Relaxed structures from a DFT study of these cases:
- pseudomorphic Al on bare cubic TaN(100)
- Al (Fm-3m)

They can include metastable forms and reference structures, such as a clean host or a free molecule. Learned potentials proposed many of the starting structures, and made any amorphous part.

Whole layers (AlN3Ta3), relaxed in r2SCAN+rVV10 with the first 2 atoms held:
7
Lattice="3.1022 0 0 0 3.1022 0 0 0 26.5" pbc="T T F"
Ta 0 0 2
N 1.551 1.551 2
N 0 0 4.055
Ta 1.551 1.551 4.287
Ta 0 0 6.417
N 1.551 1.551 6.512
Al 0 0 9.247

Whole layers (AlN3Ta3), relaxed in r2SCAN+rVV10 with the first 2 atoms held:
7
Lattice="3.1022 0 0 0 3.1022 0 0 0 26.5" pbc="T T F"
Ta 0 0 2
N 1.551 1.551 2
N 0 0 4.054
Ta 1.551 1.551 4.302
Ta 0 0 6.418
N 1.551 1.551 6.523
Al 0 1.551 8.986

Whole layers (AlN3Ta3), relaxed in PBEsol with the first 2 atoms held:
7
Lattice="3.1022 0 0 0 3.1022 0 0 0 26.5" pbc="T T F"
Ta 0 0 2
N 1.551 1.551 2
N 0 0 4.103
Ta 1.551 1.551 4.175
Ta 0 0 6.323
N 1.551 1.551 6.368
Al 1.551 1.551 8.402

Whole layers (AlN3Ta3), relaxed in rev-vdW-DF2 with the first 2 atoms held:
7
Lattice="3.1022 0 0 0 3.1022 0 0 0 26.5" pbc="T T F"
Ta 0 0 2
N 1.551 1.551 2
N 0 0 4.102
Ta 1.551 1.551 4.225
Ta 0 0 6.373
N 1.551 1.551 6.446
Al 1.551 1.551 8.514

Whole layers (AlN3Ta3), relaxed in RPBE with the first 2 atoms held:
7
Lattice="3.1022 0 0 0 3.1022 0 0 0 26.5" pbc="T T F"
Ta 0 0 2
N 1.551 1.551 2
N 0 0 4.045
Ta 1.551 1.551 4.461
Ta 0 0 6.667
N 1.551 1.551 6.711
Al 1.551 1.551 8.819

Whole layers (AlN3Ta3), relaxed in r2SCAN+rVV10 with the first 2 atoms held:
7
Lattice="3.1022 0 0 0 3.1022 0 0 0 26.5" pbc="T T F"
Ta 0 0 2
N 1.551 1.551 2
Ta 1.551 1.551 4.147
N 0 0 4.162
N 1.551 1.551 6.338
Ta 0 0 6.423
Al 1.551 1.551 8.38

Whole layers (Al2N3Ta3), relaxed in r2SCAN+rVV10 with the first 2 atoms held:
8
Lattice="3.1022 0 0 0 3.1022 0 0 0 26.5" pbc="T T F"
Ta 0 0 2
N 1.551 1.551 2
Ta 1.551 1.551 4.127
N 0 0 4.248
N 1.551 1.551 6.308
Ta 0 0 6.754
Al 0 1.551 9.102
Al 1.551 0 10.925

Whole layers (Al2N3Ta3), relaxed in r2SCAN+rVV10 with the first 2 atoms held:
8
Lattice="3.1022 0 0 0 3.1022 0 0 0 26.5" pbc="T T F"
Ta 0 0 2
N 1.551 1.551 2
N 0 0 4.04
Ta 1.551 1.551 4.331
Ta 0 0 6.472
N 1.551 1.551 6.571
Al 0 0 9.274
Al 1.551 1.551 11.087

Whole layers (Al2N3Ta3), relaxed in PBEsol with the first 2 atoms held:
8
Lattice="3.1022 0 0 0 3.1022 0 0 0 26.5" pbc="T T F"
Ta 0 0 2
N 1.551 1.551 2
N 0 0 4.075
Ta 1.551 1.551 4.223
Ta 0 0 6.311
N 1.551 1.551 6.433
Al 1.551 1.551 8.397
Al 0 0 10.006

Whole layers (Al2N3Ta3), relaxed in rev-vdW-DF2 with the first 2 atoms held:
8
Lattice="3.1022 0 0 0 3.1022 0 0 0 26.5" pbc="T T F"
Ta 0 0 2
N 1.551 1.551 2
Ta 1.551 1.551 4.131
N 0 0 4.289
N 1.551 1.551 6.339
Ta 0 0 6.726
Al 1.551 1.551 8.623
Al 0 0 10.414

Whole layers (Al2N3Ta3), relaxed in RPBE with the first 2 atoms held:
8
Lattice="3.1022 0 0 0 3.1022 0 0 0 26.5" pbc="T T F"
Ta 0 0 2
N 1.551 1.551 2
Ta 1.551 1.551 4.151
N 0 0 4.294
N 1.551 1.551 6.399
Ta 0 0 6.915
Al 1.551 1.551 8.915
Al 0 0 10.792

Whole layers (Al2N3Ta3), relaxed in r2SCAN+rVV10 with the first 2 atoms held:
8
Lattice="3.1022 0 0 0 3.1022 0 0 0 26.5" pbc="T T F"
Ta 0 0 2
N 1.551 1.551 2
N 0 0 4.038
Ta 1.551 1.551 4.338
Ta 0 0 6.371
N 1.551 1.551 6.586
Al 1.551 1.551 8.517
Al 0 0 10.107

Whole layers (Al2N3Ta3), relaxed in r2SCAN+rVV10 with the first 2 atoms held:
8
Lattice="3.1022 0 0 0 3.1022 0 0 0 26.5" pbc="T T F"
Ta 0 0 2
N 1.551 1.551 2
Ta 1.551 1.551 4.112
N 0 0 4.283
N 1.551 1.551 6.312
Ta 0 0 6.692
Al 1.551 1.551 8.506
Al 0 0 10.146

Whole layers (Al3N3Ta3), relaxed in r2SCAN+rVV10 with the first 2 atoms held:
9
Lattice="3.1022 0 0 0 3.1022 0 0 0 26.5" pbc="T T F"
Ta 0 0 2
N 1.551 1.551 2
N 0 0 4.048
Ta 1.552 1.552 4.307
Ta 0.001 0.001 6.445
N 1.552 1.552 6.54
Al 0.002 0.002 9.232
Al 1.554 1.554 10.931
Al 0.003 0.003 12.692

Whole layers (Al3N3Ta3), relaxed in r2SCAN+rVV10 with the first 2 atoms held:
9
Lattice="3.1022 0 0 0 3.1022 0 0 0 26.5" pbc="T T F"
Ta 0 0 2
N 1.551 1.551 2
Ta 1.956 1.147 4.211
N 0.42 2.682 4.711
N 1.968 1.135 6.456
Ta 0.404 2.699 6.874
Al 1.954 1.148 8.674
Al 0.403 2.7 10.324
Al 1.951 1.152 11.968

Whole layers (Al3N3Ta3), relaxed in PBEsol with the first 2 atoms held:
9
Lattice="3.1022 0 0 0 3.1022 0 0 0 26.5" pbc="T T F"
Ta 0 0 2
N 1.551 1.551 2
Ta 1.551 1.551 4.116
N 0 0 4.231
N 1.551 1.551 6.286
Ta 0 0 6.587
Al 1.551 1.551 8.392
Al 0 0 10.077
Al 1.551 1.551 11.783

Whole layers (Al3N3Ta3), relaxed in rev-vdW-DF2 with the first 2 atoms held:
9
Lattice="3.1022 0 0 0 3.1022 0 0 0 26.5" pbc="T T F"
Ta 0 0 2
N 1.551 1.551 2
Ta 1.551 1.551 4.129
N 0 0 4.298
N 1.551 1.551 6.325
Ta 0 0 6.729
Al 1.551 1.551 8.614
Al 0 0 10.423
Al 1.551 1.551 12.227

Whole layers (Al3N3Ta3), relaxed in RPBE with the first 2 atoms held:
9
Lattice="3.1022 0 0 0 3.1022 0 0 0 26.5" pbc="T T F"
Ta 0 0 2
N 1.551 1.551 2
Ta 1.551 1.551 4.152
N 0 0 4.301
N 1.551 1.551 6.376
Ta 0 0 6.907
Al 1.551 1.551 8.886
Al 0 0 10.767
Al 1.551 1.551 12.62

Whole layers (Al3N3Ta3), relaxed in r2SCAN+rVV10 with the first 2 atoms held:
9
Lattice="3.1022 0 0 0 3.1022 0 0 0 26.5" pbc="T T F"
Ta 0 0 2
N 1.551 1.551 2
Ta 1.551 1.551 4.11
N 0 0 4.282
N 1.551 1.551 6.294
Ta 0 0 6.722
Al 1.551 1.551 8.446
Al 0 0 10.017
Al 1.551 1.551 11.621
